Relaxed structures from a DFT study of these cases:
- O on As's site with added H near the interface of Al2O3 on As-terminated In0.5Ga0.5As(001)
- O on As's site near the interface of Al2O3 on As-terminated In0.5Ga0.5As(001)

They can include metastable forms and reference structures, such as a clean host or a free molecule. Learned potentials proposed many of the starting structures, and made any amorphous part.

A periodic cell (Al58As55Ga24H4In24O82, net moment 1 μB), relaxed in r2SCAN:
247
Lattice="11.849 0 0 0 11.7451 0 -0.5169 -0.4714 31.2563" pbc="T T T"
As 0.881 0.719 0.209
As 4.127 4.72 0.236
As 8.087 7.753 0.244
As 7.95 2.066 0.252
As 10.607 4.83 0.424
H 5.235 5.74 0.448
As 0.634 6.496 0.533
As 3.411 9.335 0.644
As 9.569 9.705 0.646
In 11.762 2.739 1.567
In 5.74 8.725 1.568
Ga 2.594 11.458 1.608
In 5.693 2.93 1.699
Ga 8.491 0.005 1.76
Ga 2.589 5.71 1.926
Ga 8.956 5.943 1.865
In 11.645 8.61 1.908
As 4.052 1.304 3.014
As 10.044 1.384 3.129
As 7.337 4.422 3.13
As 4.136 7.195 3.203
As 7.205 10.178 3.214
As 1.369 4.106 3.304
As 1.344 10.137 3.323
As 10.074 7.289 3.527
Ga 8.64 2.832 4.587
In 5.599 11.667 4.645
Ga 2.794 2.721 4.689
In 5.652 5.718 4.718
Ga 2.752 8.64 4.693
In 11.534 11.617 4.696
In 11.658 5.634 4.777
Ga 8.589 8.754 4.783
As 1.363 1.302 6.145
As 7.262 1.367 6.086
As 4.089 4.212 6.188
As 9.959 4.232 6.17
As 1.378 7.187 6.169
As 7.215 7.244 6.184
As 4.066 10.163 6.15
As 9.969 10.184 6.223
Ga 8.599 -0.079 7.621
In 11.606 2.779 7.614
Ga 2.692 5.705 7.623
Ga 8.598 5.754 7.609
In 11.592 8.65 7.63
Ga 2.699 11.591 7.635
In 5.702 2.782 7.65
In 5.65 8.731 7.671
As 4.074 1.321 9.098
As 9.993 1.335 9.089
As 1.288 4.289 9.11
As 7.257 4.299 9.107
As 4.033 7.201 9.056
As 9.957 7.203 9.093
As 1.328 10.137 9.097
As 7.254 10.221 9.126
Ga 2.688 2.805 10.515
Ga 8.661 2.832 10.533
In 5.607 5.768 10.547
Ga 2.67 8.632 10.54
In 5.686 -0.061 10.648
In 11.585 -0.138 10.569
In 11.458 5.688 10.617
Ga 8.611 8.707 10.561
As 1.307 1.403 11.993
As 4.022 4.273 12.011
As 1.251 7.17 11.992
As 7.195 7.238 11.995
As 4.087 10.092 11.958
As 9.988 10.159 12.046
As 7.314 1.479 12.084
As 9.872 4.22 12.159
Ga 2.746 -0.112 13.3
Ga 2.575 5.679 13.445
Ga 8.703 -0.015 13.499
In 5.79 3.072 13.545
Ga 8.246 5.606 13.533
In 11.504 8.588 13.512
In 5.666 8.702 13.538
In 11.596 2.805 13.604
O 6.851 4.723 14.522
As 4.181 1.312 14.747
As 3.952 7.131 14.834
As 1.383 10.192 14.762
As 9.772 7.014 14.884
As 7.358 10.265 14.877
As 10.112 1.288 15.133
As 1.336 4.25 15.12
In 5.624 5.654 16.203
Ga 2.821 8.83 16.243
Ga 8.723 8.755 16.29
In 5.575 -0.216 16.37
Ga 2.799 2.541 16.367
Ga 8.772 2.935 16.545
In 11.461 5.774 16.463
In -0.083 11.474 16.564
As 6.601 7.883 17.455
As 0.699 7.968 17.46
As 4.654 3.578 17.59
H 8.398 0.279 17.731
As 2.138 0.555 17.692
As 7.293 1.326 17.785
As 4.665 9.515 17.815
As 10.593 9.463 17.867
As 10.068 4.545 18.345
H 0.992 7.633 18.909
Al 3.132 3.99 19.346
O 1.525 4.698 19.739
O 9.71 -0.184 19.779
O 6.98 5.906 19.831
O 0.071 2.034 19.895
Al -0.054 3.822 19.9
Al 6.987 7.845 19.877
Al 1.623 1.076 19.976
Al 8.735 5.747 20.02
O 7.015 9.632 20.127
Al 7.492 1.755 20.197
O 4.609 0.326 20.338
Al 10.457 1.188 20.43
O 2.86 2.47 20.38
O 8.826 7.533 20.445
O 9.142 2.41 20.522
O 3.917 5.172 20.519
Al 8.419 10.677 20.463
O 6.108 2.772 20.735
Al 5.735 10.829 20.667
Al 4.51 1.933 20.796
Al 5.56 5.751 20.852
O 7.23 0.166 20.983
Al 2.234 5.849 21.019
O 5.536 7.523 21.076
O 1.156 -0.07 21.218
O 2.713 7.535 21.387
O 8.823 4.985 21.646
O 0.466 6.389 21.578
O 11.276 3.812 21.67
Al 9.877 8.293 21.733
O -0.248 8.901 21.812
O 9.193 9.949 21.903
Al 4.225 8.318 22.004
O 4.83 10.03 22.032
Al 9.367 3.342 22.072
O 10.537 0.967 22.248
Al 1.149 7.874 22.345
Al 0.72 10.424 22.305
O 6.283 5.122 22.391
O 4.392 2.675 22.499
Al 6.202 3.321 22.48
O 2.095 4.835 22.525
O 7.833 2.548 22.678
Al 0.276 5.029 22.655
Al 7.939 5.906 22.93
Al 2.811 3.331 22.961
O 9.303 7.181 23.03
O 1.996 9.435 22.991
Al 9.845 11.176 22.992
Al -0.378 2.059 23.333
O 1.329 2.515 23.382
Al 4.859 10.981 23.592
O 5.942 0.763 23.737
O 4.151 7.727 23.713
O 11.42 10.8 23.702
O 10.122 3.131 23.752
O 8.551 -0.022 24.015
Al 7.538 1.445 24.026
O 3.591 0.523 24.144
O 1.293 7.348 24.059
O 6.107 3.176 24.32
O -0.307 5.212 24.334
O 7.101 7.038 24.26
O 8.305 4.871 24.396
O 6.203 10.023 24.382
Al 4.695 1.93 24.487
Al 2.631 8.602 24.538
O 3.305 3.319 24.716
Al 8.834 7.603 24.713
Al 5.418 7.199 24.813
O 9.096 9.275 24.833
O 3.823 9.976 24.842
O -0.021 1.418 24.972
Al 9.98 4.479 24.998
Al 7.818 10.375 24.982
Al 6.691 4.634 25.13
Al -0.13 -0.283 25.319
Al 1.534 2.366 25.284
O 5.139 5.502 25.32
Al 0.871 6.169 25.31
Al 3.048 -0.313 25.677
O 7.951 1.672 25.799
Al 3.653 4.636 25.895
O 9.678 6.676 25.936
O 1.355 10.725 25.866
O 2.497 5.893 25.955
Al 5.382 9.873 26.003
O 2.49 1.274 26.317
O 4.992 1.935 26.297
O 1 3.634 26.319
O 5.362 8.113 26.339
O 2.278 8.436 26.299
O 10.364 0.049 26.459
O 9.885 3.501 26.484
Al 9.591 1.696 26.587
O 7.123 10.312 26.613
Al 6.61 2.309 26.78
O 6.835 4.077 26.774
O 0.345 6.728 26.907
O 4.422 11.084 26.906
Al 10.598 7.496 27.235
O 11.16 9.208 27.237
Al 1.151 9.535 27.303
O 3.557 3.837 27.504
Al 2.174 6.984 27.486
Al 3.537 2.011 27.574
Al 10.66 10.798 27.945
Al 1.12 3.629 28.045
Al 5.225 7.615 28.066
Al 7.738 9.989 28.243
Al 9.716 3.7 28.331
O 3.858 6.509 28.253
O 8.463 8.415 28.278
O 0.507 11.092 28.342
O 9.421 1.916 28.367
O 6.944 1.991 28.441
Al 6.773 4.834 28.37
O 6.606 6.572 28.432
O 1.798 8.442 28.642
O 1.89 2.104 28.658
O 1.702 5.279 28.736
O 9.096 11.082 28.706
Al 4.786 11.187 28.673
O -0.475 4.08 28.75
O 8.481 4.904 28.781
O 10.373 6.729 28.841
O 4.717 9.141 28.822
O 4.5 1.311 28.926
Al 3.638 4.883 29.019
O 6.591 11.125 29.04
Al 8.466 6.841 29.099
Al 8.046 0.772 29.212
O 3.003 11.031 29.219
O 5.461 4.078 29.259
Al 1.564 0.425 29.357
Al -0.062 5.716 29.391
Al 3.062 9.268 29.598
Al 5.717 2.33 29.716
H 9.491 9.45 30.48

A periodic cell (Al58As55Ga24H4In24O82, charge -1), relaxed in r2SCAN:
247
Lattice="11.849 0 0 0 11.7451 0 -0.5169 -0.4714 31.2563" pbc="T T T"
As 0.963 0.703 0.235
As 7.958 2.049 0.245
As 4.139 4.661 0.189
As 8.137 7.697 0.265
As 10.651 4.758 0.393
H 5.245 5.681 0.408
As 0.666 6.437 0.491
As 3.497 9.308 0.625
As 9.627 9.654 0.645
In 11.816 2.7 1.586
In 5.814 8.667 1.565
Ga 2.673 11.411 1.616
In 5.74 2.886 1.687
Ga 8.544 11.699 1.747
Ga 2.633 5.649 1.901
Ga 9.022 5.868 1.859
In 11.709 8.542 1.898
As 4.141 1.236 3.022
As 10.111 1.31 3.124
As 7.411 4.346 3.128
As 4.209 7.12 3.18
As 7.289 10.106 3.219
As 1.446 4.048 3.31
As 1.422 10.061 3.311
As 10.158 7.203 3.52
Ga 8.721 2.746 4.596
Ga 2.882 2.648 4.688
In 5.739 5.648 4.706
Ga 2.84 8.563 4.686
In 11.619 11.54 4.691
In 5.695 11.594 4.656
In 11.747 5.569 4.796
Ga 8.681 8.665 4.784
As 1.473 1.203 6.139
As 7.375 1.262 6.105
As 4.174 10.065 6.148
As 4.212 4.114 6.179
As 10.071 4.125 6.173
As 1.496 7.098 6.18
As 7.326 7.135 6.182
As 10.087 10.076 6.217
In -0.115 2.678 7.626
Ga 2.834 5.607 7.622
Ga 8.719 5.639 7.616
Ga 2.815 11.489 7.646
Ga 8.724 11.538 7.633
In 5.814 2.675 7.666
In 5.759 8.614 7.666
In 11.715 8.559 7.653
As 4.215 1.188 9.118
As 10.136 1.202 9.078
As 1.475 4.161 9.098
As 7.378 4.189 9.115
As 4.164 7.091 9.081
As 10.108 7.061 9.095
As 1.475 10.02 9.122
As 7.398 10.046 9.12
Ga 8.794 2.694 10.511
Ga 2.86 2.69 10.56
In -0.159 5.583 10.598
In 5.741 5.657 10.58
Ga 2.821 8.519 10.6
Ga 8.749 8.525 10.585
In -0.117 11.492 10.594
In 5.822 11.487 10.636
As 7.498 1.24 12.009
As 1.483 1.27 12.008
As 10.163 4.029 12.048
As 4.267 9.927 12.041
As 10.149 9.975 12.016
As 4.196 4.163 12.084
As 1.443 7.033 12.064
As 7.353 7.049 12.073
Ga 2.912 11.515 13.346
Ga 8.613 5.358 13.418
Ga 8.96 -0.165 13.486
In 5.986 2.786 13.456
In -0.177 8.475 13.549
Ga 2.739 5.546 13.588
In -0.132 2.568 13.658
In 5.829 8.512 13.674
O 7.537 4.075 14.382
As 4.275 1.253 14.816
As 1.503 10.127 14.801
As 9.894 6.914 14.883
As 7.5 10.191 14.88
As 4.113 6.974 15.045
As 10.075 1.24 15.133
As 1.38 4.134 15.174
Ga 7.537 4.022 16.312
Ga 8.827 8.674 16.315
Ga 2.924 8.805 16.306
In 5.833 -0.153 16.392
Ga 2.772 2.416 16.437
In -0.099 11.451 16.488
In 11.518 5.701 16.553
In 5.583 5.729 16.878
H 8.689 1.174 17.348
As 0.801 7.913 17.493
As 7.317 1.765 17.574
As 6.582 8.058 17.589
As 2.079 0.496 17.792
As 4.45 3.449 17.89
As 10.691 9.403 17.88
As 4.703 9.715 17.872
As 9.909 4.594 18.322
H 1.094 7.61 18.949
Al 2.919 4.037 19.492
O 9.557 -0.153 19.666
O 1.343 4.763 19.791
O -0.036 2.042 19.936
Al -0.239 3.841 19.876
O 6.872 5.972 19.878
Al 7.441 1.879 20.039
Al 8.649 5.815 20.009
Al 6.894 7.922 19.969
Al 1.532 1.118 20.067
O 6.898 9.691 20.243
O 4.444 0.462 20.323
Al 10.357 1.135 20.441
O 9.093 2.413 20.512
O 8.727 7.59 20.458
Al 8.286 10.773 20.469
Al 4.483 2.11 20.638
O 3.78 5.242 20.586
Al 5.559 10.918 20.556
O 2.662 2.582 20.701
O 6.109 2.911 20.678
O 7.072 0.295 20.782
Al 5.451 5.81 20.905
Al 2.087 5.926 21.074
O 5.415 7.578 21.115
O 1.102 -0.046 21.281
O 2.587 7.603 21.426
O 11.131 3.886 21.634
O 8.739 5.035 21.639
O 0.346 6.457 21.643
Al 9.803 8.353 21.691
O -0.339 8.971 21.861
O 9.106 10 21.853
Al 9.3 3.38 22.021
Al 4.106 8.399 22.011
O 4.688 10.119 21.987
O 10.461 0.83 22.242
Al 6.162 3.386 22.441
O 6.22 5.195 22.436
Al 1.034 7.924 22.417
Al 0.632 10.475 22.367
O 4.407 2.739 22.452
O 1.96 4.823 22.52
Al 0.159 5.04 22.648
O 7.775 2.626 22.665
Al 2.686 3.232 22.659
Al 7.911 5.971 22.937
O 9.275 7.242 23.011
O 1.898 9.468 23.053
Al 9.726 10.999 23.163
Al 11.392 1.928 23.309
O 1.229 2.471 23.295
Al 4.773 11.048 23.549
O 5.869 0.807 23.729
O 10.063 3.05 23.695
O 4.076 7.782 23.717
O 11.384 10.828 23.799
O 8.449 0.1 24.003
Al 7.442 1.555 24.019
O 3.51 0.576 24.101
O 1.206 7.364 24.116
O 7.074 7.134 24.234
O 6.091 3.199 24.312
O 11.421 5.222 24.337
O 6.115 10.073 24.347
Al 4.612 2.004 24.407
O 8.291 4.925 24.407
O 9.047 9.503 24.528
O 3.211 3.341 24.599
Al 8.797 7.788 24.641
Al 2.563 8.629 24.566
Al 5.375 7.237 24.771
O 3.752 10.029 24.836
Al 9.931 4.347 24.908
Al 7.703 10.505 24.933
O -0.055 1.472 25.002
Al 6.653 4.674 25.099
Al 1.522 2.446 25.182
O 5.096 5.534 25.262
Al 0.807 6.122 25.331
Al -0.144 -0.217 25.383
Al 3.003 -0.243 25.653
O 7.88 1.711 25.816
Al 3.584 4.655 25.787
O 2.473 5.953 25.94
O 1.335 10.787 25.921
O 9.56 7.027 25.975
Al 5.305 9.903 25.966
O 0.985 3.74 26.228
O 2.436 1.35 26.274
O 4.926 2.004 26.25
O 5.312 8.144 26.304
O 2.239 8.493 26.329
O 10.315 0.086 26.481
O 9.846 3.504 26.457
Al 9.519 1.713 26.589
O 7.1 10.298 26.576
O 6.795 4.133 26.748
Al 6.536 2.37 26.767
O 0.298 6.745 26.925
O 4.395 11.154 26.871
Al 10.587 7.591 27.253
O 11.145 9.287 27.277
Al 1.136 9.604 27.341
O 3.507 3.893 27.438
Al 3.496 2.071 27.518
Al 2.152 7.03 27.472
Al 1.107 3.689 27.966
Al 5.208 7.66 28.033
Al 10.625 10.867 27.984
O 3.836 6.568 28.25
Al 7.686 10.054 28.238
Al 9.689 3.739 28.308
Al 6.752 4.883 28.339
O 9.373 1.963 28.367
O 6.89 2.07 28.437
O 6.588 6.619 28.411
O 8.393 8.499 28.381
O 0.468 11.173 28.369
O 1.847 2.164 28.617
Al 4.746 11.252 28.632
O 11.355 4.14 28.669
O 1.692 5.321 28.699
O 1.77 8.485 28.665
O 9.046 11.144 28.713
O 8.46 4.946 28.757
O 10.342 6.792 28.844
O 4.709 9.196 28.776
O 4.447 1.374 28.89
Al 3.617 4.923 28.963
O 6.542 11.212 28.991
Al 8.436 6.888 29.091
Al 7.993 0.837 29.195
O 5.42 4.14 29.213
O 2.98 11.066 29.195
Al -0.073 5.766 29.327
Al 1.56 0.49 29.351
Al 3.068 9.3 29.585
Al 5.652 2.393 29.706
H 9.538 9.384 30.472

A periodic cell (Al58As55Ga24H4In24O82, charge -1), relaxed in r2SCAN:
247
Lattice="11.849 0 0 0 11.7451 0 -0.5169 -0.4714 31.2563" pbc="T T T"
As 0.882 0.712 0.202
As 7.954 2.064 0.247
As 4.124 4.708 0.229
As 8.085 7.744 0.237
As 10.603 4.811 0.414
H 5.231 5.726 0.453
As 0.628 6.481 0.526
As 3.407 9.323 0.639
As 9.567 9.696 0.642
In 11.759 2.726 1.568
In 5.734 8.711 1.57
Ga 2.59 11.446 1.606
In 5.689 2.915 1.692
Ga 8.489 -0.006 1.755
Ga 2.584 5.696 1.92
Ga 8.951 5.927 1.855
In 11.639 8.593 1.906
As 4.05 1.289 3.008
As 10.041 1.368 3.125
As 7.331 4.409 3.121
As 4.132 7.177 3.199
As 7.204 10.166 3.207
As 1.367 4.093 3.301
As 1.338 10.123 3.317
As 10.068 7.27 3.52
Ga 8.634 2.818 4.582
In 5.596 11.652 4.644
Ga 2.789 2.705 4.688
In 5.648 5.7 4.718
Ga 2.748 8.625 4.69
In 11.529 11.6 4.697
In 11.653 5.619 4.778
Ga 8.584 8.737 4.781
As 1.358 1.285 6.141
As 7.258 1.355 6.079
As 4.062 10.145 6.143
As 4.085 4.193 6.183
As 9.952 4.212 6.162
As 1.374 7.173 6.163
As 7.209 7.227 6.179
As 9.965 10.165 6.218
Ga 8.596 -0.094 7.618
In 11.595 2.759 7.614
Ga 2.685 5.688 7.623
Ga 8.592 5.733 7.608
In 11.588 8.632 7.635
Ga 2.695 11.571 7.635
In 5.695 2.762 7.655
In 5.643 8.713 7.672
As 4.068 1.297 9.095
As 9.99 1.311 9.089
As 1.276 4.272 9.097
As 7.249 4.282 9.103
As 4.027 7.182 9.053
As 9.956 7.175 9.085
As 1.325 10.12 9.094
As 7.249 10.206 9.112
Ga 2.67 2.783 10.507
Ga 8.651 2.809 10.535
Ga 2.665 8.612 10.547
Ga 8.609 8.69 10.547
In 11.585 -0.16 10.585
In 5.598 5.75 10.557
In 11.455 5.665 10.629
In 5.685 -0.085 10.653
As 1.305 1.387 11.998
As 3.995 4.249 11.992
As 1.25 7.149 11.997
As 7.191 7.236 11.974
As 4.086 10.068 11.959
As 9.984 10.122 12.033
As 7.316 1.445 12.08
As 9.874 4.189 12.152
Ga 2.752 -0.128 13.31
Ga 8.736 -0.038 13.509
In 5.76 3.035 13.514
Ga 2.563 5.648 13.463
Ga 8.24 5.591 13.501
In 11.503 8.57 13.526
In 11.558 2.736 13.638
In 5.659 8.675 13.552
O 6.763 4.756 14.393
As 4.187 1.282 14.77
As 3.955 7.093 14.848
As 1.384 10.179 14.764
As 9.769 6.982 14.874
As 7.347 10.249 14.867
As 1.305 4.224 15.124
As 10.023 1.292 15.158
In 5.662 5.613 16.195
Ga 2.817 8.809 16.246
Ga 8.508 3.246 16.314
Ga 8.715 8.733 16.269
In 5.617 -0.213 16.428
Ga 2.782 2.523 16.371
In 11.423 5.737 16.508
In -0.132 11.488 16.514
As 0.687 7.953 17.443
As 6.601 7.863 17.459
As 4.642 3.554 17.598
H 8.453 0.31 17.698
As 2.101 0.54 17.685
As 7.341 1.344 17.741
As 4.663 9.491 17.816
As 10.583 9.455 17.836
As 10.064 4.525 18.404
H 0.983 7.637 18.896
Al 3.139 3.99 19.354
O 9.733 -0.185 19.796
O 1.543 4.705 19.762
O 0.08 2.052 19.908
Al -0.049 3.847 19.919
O 7.01 5.909 19.854
Al 7.003 7.842 19.879
Al 1.622 1.083 19.973
Al 8.777 5.758 20.031
Al 7.49 1.748 20.138
O 7.023 9.63 20.126
O 4.604 0.325 20.348
Al 10.456 1.212 20.414
O 2.863 2.474 20.4
O 9.129 2.41 20.534
O 3.935 5.171 20.532
O 8.832 7.548 20.466
Al 8.424 10.683 20.451
Al 5.741 10.831 20.648
O 6.124 2.769 20.735
Al 4.522 1.938 20.783
Al 5.581 5.748 20.856
O 7.234 0.171 20.973
Al 2.252 5.853 21.028
O 5.548 7.519 21.084
O 1.162 -0.063 21.222
O 2.72 7.542 21.392
O 0.475 6.389 21.59
O 11.307 3.783 21.717
O 8.849 4.989 21.666
Al 9.876 8.308 21.745
O -0.245 8.903 21.814
O 9.193 9.964 21.91
Al 4.238 8.32 21.998
O 4.84 10.031 22.028
Al 9.364 3.336 22.082
O 10.543 0.998 22.241
Al 1.152 7.879 22.345
Al 0.72 10.43 22.299
O 6.297 5.119 22.401
O 4.412 2.67 22.501
Al 6.217 3.315 22.479
O 2.116 4.848 22.543
O 7.841 2.553 22.706
Al 0.295 5.033 22.669
Al 2.83 3.333 22.945
Al 7.951 5.908 22.93
O 9.305 7.193 23.045
O 1.995 9.442 22.993
Al 9.853 11.215 22.963
Al -0.362 2.104 23.303
O 1.355 2.518 23.378
Al 4.87 10.984 23.583
O 4.153 7.735 23.713
O 11.414 10.809 23.69
O 5.955 0.76 23.754
O 10.119 3.137 23.772
O 8.565 -0.028 24.021
Al 7.552 1.439 24.034
O 3.601 0.528 24.14
O 1.297 7.356 24.063
O 6.106 3.184 24.328
O -0.297 5.217 24.345
O 7.1 7.034 24.273
O 8.31 4.883 24.406
O 6.21 10.016 24.377
Al 4.704 1.936 24.482
Al 2.636 8.611 24.531
O 3.315 3.323 24.712
Al 8.832 7.592 24.729
Al 5.418 7.207 24.814
O 3.829 9.984 24.839
O -0.013 1.435 24.948
O 9.095 9.257 24.888
Al 9.983 4.488 25.004
Al 7.825 10.369 24.98
Al 6.69 4.648 25.122
Al -0.125 -0.264 25.298
Al 1.544 2.371 25.271
O 5.136 5.511 25.323
Al 0.877 6.179 25.313
Al 3.051 -0.306 25.669
O 7.961 1.676 25.804
Al 3.654 4.639 25.889
O 9.687 6.663 25.946
O 1.355 10.733 25.855
O 2.502 5.9 25.96
Al 5.384 9.882 25.998
O 2.494 1.279 26.313
O 4.997 1.936 26.298
O 1.013 3.635 26.317
O 5.363 8.122 26.34
O 2.284 8.446 26.296
O 10.383 0.066 26.456
O 9.893 3.511 26.493
Al 9.603 1.708 26.584
O 7.12 10.327 26.61
Al 6.616 2.32 26.771
O 6.837 4.088 26.769
O 0.353 6.737 26.913
O 4.419 11.087 26.906
Al 10.603 7.502 27.234
O 11.166 9.213 27.239
Al 1.156 9.544 27.295
O 3.563 3.842 27.502
Al 2.183 6.995 27.483
Al 3.545 2.015 27.567
Al 10.67 10.809 27.936
Al 1.129 3.631 28.041
Al 5.23 7.623 28.065
Al 7.743 9.998 28.235
Al 9.723 3.706 28.336
O 3.863 6.517 28.257
O 8.463 8.422 28.279
O 0.518 11.097 28.336
O 9.429 1.921 28.368
O 6.95 2.002 28.436
Al 6.778 4.84 28.364
O 6.611 6.577 28.427
O 1.806 8.452 28.637
O 1.897 2.107 28.658
O -0.466 4.085 28.748
O 1.71 5.283 28.735
O 9.102 11.089 28.695
Al 4.792 11.194 28.671
O 8.485 4.911 28.779
O 10.378 6.737 28.841
O 4.724 9.148 28.825
O 4.506 1.317 28.923
Al 3.644 4.888 29.016
O 6.597 11.133 29.037
Al 8.468 6.846 29.095
Al 8.054 0.781 29.203
O 3.013 11.038 29.227
O 5.467 4.087 29.258
Al 1.571 0.429 29.356
Al -0.052 5.723 29.381
Al 3.068 9.274 29.597
Al 5.723 2.337 29.711
H 9.49 9.443 30.476

A periodic cell (Al58As55Ga24H4In24O82, net moment 1 μB), relaxed in r2SCAN:
247
Lattice="11.849 0 0 0 11.7451 0 -0.5169 -0.4714 31.2563" pbc="T T T"
As 0.957 0.703 0.23
As 4.136 4.663 0.193
As 7.958 2.046 0.255
As 8.129 7.696 0.264
As 10.64 4.756 0.392
H 5.24 5.683 0.42
As 0.657 6.432 0.487
As 3.489 9.308 0.628
As 9.616 9.652 0.648
In 11.806 2.697 1.579
In 5.807 8.667 1.559
Ga 2.663 11.411 1.612
In 5.729 2.885 1.681
Ga 8.532 11.695 1.746
Ga 2.621 5.649 1.898
Ga 9.012 5.868 1.856
In 11.7 8.539 1.89
As 4.126 1.24 3.02
As 10.098 1.311 3.122
As 7.397 4.346 3.126
As 4.194 7.123 3.178
As 7.274 10.105 3.22
As 1.431 4.049 3.307
As 1.407 10.062 3.307
As 10.145 7.207 3.517
Ga 8.705 2.746 4.586
In 5.678 11.595 4.646
Ga 2.867 2.652 4.681
In 5.722 5.648 4.695
Ga 2.822 8.565 4.677
In 11.601 11.539 4.681
In 11.73 5.57 4.786
Ga 8.664 8.666 4.776
As 1.453 1.207 6.134
As 7.353 1.265 6.101
As 4.152 10.071 6.144
As 4.192 4.121 6.178
As 10.051 4.128 6.167
As 1.476 7.101 6.175
As 7.306 7.135 6.177
As 10.064 10.081 6.214
In 11.715 2.684 7.609
Ga 2.813 5.615 7.612
Ga 8.695 5.637 7.601
In 5.735 8.616 7.649
In 11.691 8.562 7.635
Ga 2.792 11.495 7.634
Ga 8.697 11.541 7.621
In 5.793 2.681 7.654
As 4.185 1.2 9.114
As 10.113 1.208 9.065
As 1.451 4.17 9.092
As 7.356 4.189 9.113
As 4.141 7.101 9.078
As 10.082 7.063 9.082
As 1.45 10.023 9.113
As 7.366 10.05 9.115
Ga 2.836 2.709 10.549
Ga 8.775 2.692 10.494
In 11.67 5.599 10.578
In 5.717 5.661 10.564
Ga 2.793 8.529 10.588
Ga 8.708 8.513 10.557
In -0.143 11.5 10.568
In 5.781 11.491 10.619
As 1.45 1.278 11.997
As 7.457 1.255 11.996
As 10.12 4.059 12.034
As 4.225 9.942 12.042
As 10.132 9.955 11.979
As 4.172 4.178 12.081
As 1.414 7.047 12.061
As 7.319 7.057 12.069
Ga 2.883 11.542 13.346
Ga 8.577 5.377 13.418
Ga 8.842 11.496 13.4
In 5.958 2.805 13.455
In -0.225 8.464 13.545
In -0.123 2.675 13.61
Ga 2.717 5.567 13.576
In 5.791 8.521 13.658
O 7.534 4.067 14.383
As 4.257 1.262 14.81
As 1.475 10.117 14.785
As 9.869 6.911 14.896
As 7.464 10.174 14.894
As 10.3 0.964 14.958
As 4.082 6.996 15.036
As 1.367 4.162 15.184
Ga 7.498 4.078 16.311
Ga 8.798 8.657 16.329
Ga 2.917 8.82 16.314
In 5.824 -0.126 16.395
Ga 2.77 2.441 16.419
In 11.499 5.709 16.571
In -0.026 11.353 16.654
In 5.534 5.758 16.881
H 8.744 1.208 17.249
As 7.369 1.791 17.519
As 0.804 7.9 17.511
As 6.562 8.066 17.597
As 2.133 0.519 17.813
As 4.457 3.463 17.856
As 10.661 9.344 17.938
As 4.699 9.736 17.87
As 9.92 4.581 18.331
H 1.106 7.586 18.962
Al 2.947 4.026 19.499
O 9.577 -0.147 19.65
O 1.368 4.752 19.786
O -0.012 2.036 19.934
Al -0.214 3.837 19.881
O 6.882 5.971 19.869
Al 7.466 1.885 20.02
Al 8.658 5.811 20.015
Al 6.908 7.921 19.977
Al 1.556 1.119 20.091
O 6.916 9.693 20.236
O 4.457 0.447 20.315
Al 10.377 1.132 20.447
O 9.114 2.414 20.504
O 8.739 7.587 20.453
Al 8.309 10.774 20.459
O 3.802 5.236 20.581
Al 5.582 10.915 20.569
O 7.091 0.3 20.749
Al 4.499 2.081 20.688
O 2.694 2.57 20.692
O 6.117 2.896 20.667
Al 5.467 5.811 20.907
Al 2.106 5.92 21.074
O 5.431 7.579 21.115
O 1.122 -0.057 21.285
O 2.606 7.597 21.424
O 11.147 3.887 21.631
O 8.751 5.03 21.639
O 0.366 6.45 21.637
Al 9.819 8.35 21.689
O 9.125 10 21.841
O -0.323 8.965 21.863
Al 9.318 3.376 22.022
Al 4.12 8.397 22.018
O 4.71 10.117 21.991
O 10.479 0.826 22.241
Al 6.184 3.383 22.439
O 6.237 5.189 22.429
Al 1.052 7.916 22.419
Al 0.647 10.467 22.375
O 4.425 2.734 22.459
O 1.979 4.821 22.52
O 7.791 2.619 22.655
Al 2.708 3.24 22.701
Al 0.175 5.038 22.651
Al 7.927 5.967 22.943
O 9.289 7.24 23.006
O 1.917 9.459 23.053
Al 9.736 10.979 23.175
Al 11.405 1.918 23.317
O 1.243 2.469 23.301
Al 4.789 11.041 23.558
O 5.886 0.803 23.721
O 10.079 3.046 23.693
O 4.093 7.777 23.72
O 11.399 10.825 23.802
O 8.463 0.101 24
Al 7.457 1.556 24.02
O 3.529 0.572 24.106
O 1.222 7.353 24.116
O 7.091 7.135 24.228
O 6.113 3.192 24.309
O 11.435 5.217 24.337
Al 4.634 1.995 24.419
O 8.305 4.919 24.409
O 6.131 10.072 24.353
O 9.061 9.51 24.51
O 3.23 3.34 24.601
Al 8.812 7.792 24.636
Al 2.579 8.621 24.571
Al 5.393 7.234 24.775
O 3.767 10.024 24.839
Al 9.946 4.34 24.911
Al 7.717 10.511 24.938
O -0.042 1.467 25.008
Al 6.671 4.664 25.108
Al 1.53 2.441 25.193
O 5.116 5.528 25.263
Al 0.822 6.112 25.337
Al -0.131 -0.223 25.39
Al 3.017 -0.248 25.659
O 7.892 1.705 25.82
Al 3.603 4.655 25.795
O 2.49 5.951 25.943
O 1.35 10.784 25.924
O 9.573 7.035 25.97
Al 5.321 9.899 25.973
O 1 3.744 26.229
O 2.452 1.348 26.276
O 4.943 1.999 26.254
O 5.328 8.14 26.308
O 2.249 8.488 26.332
O 10.324 0.081 26.484
O 9.859 3.497 26.459
Al 9.529 1.707 26.597
O 7.118 10.296 26.58
Al 6.551 2.361 26.778
O 6.808 4.124 26.756
O 0.31 6.737 26.93
O 4.41 11.15 26.875
Al 10.6 7.59 27.252
O 11.157 9.286 27.276
Al 1.148 9.601 27.344
O 3.524 3.889 27.442
Al 3.508 2.068 27.525
Al 2.167 7.028 27.476
Al 1.118 3.688 27.971
Al 5.222 7.657 28.039
Al 10.637 10.863 27.989
Al 7.698 10.053 28.244
Al 9.701 3.736 28.314
Al 6.763 4.877 28.347
O 3.85 6.565 28.254
O 9.384 1.96 28.374
O 6.903 2.067 28.448
O 6.6 6.612 28.413
O 8.4 8.497 28.385
O 0.481 11.17 28.37
O 1.859 2.162 28.618
Al 4.758 11.248 28.638
O 11.366 4.14 28.672
O 1.706 5.319 28.701
O 1.781 8.481 28.667
O 9.059 11.141 28.721
O 8.472 4.943 28.761
O 10.35 6.792 28.842
O 4.72 9.193 28.781
O 4.458 1.371 28.894
Al 3.63 4.921 28.967
O 6.554 11.21 28.996
Al 8.445 6.884 29.089
Al 8.006 0.833 29.204
O 5.429 4.136 29.223
O 2.991 11.064 29.2
Al -0.061 5.77 29.317
Al 1.569 0.487 29.353
Al 3.077 9.298 29.587
Al 5.662 2.389 29.713
H 9.524 9.386 30.474
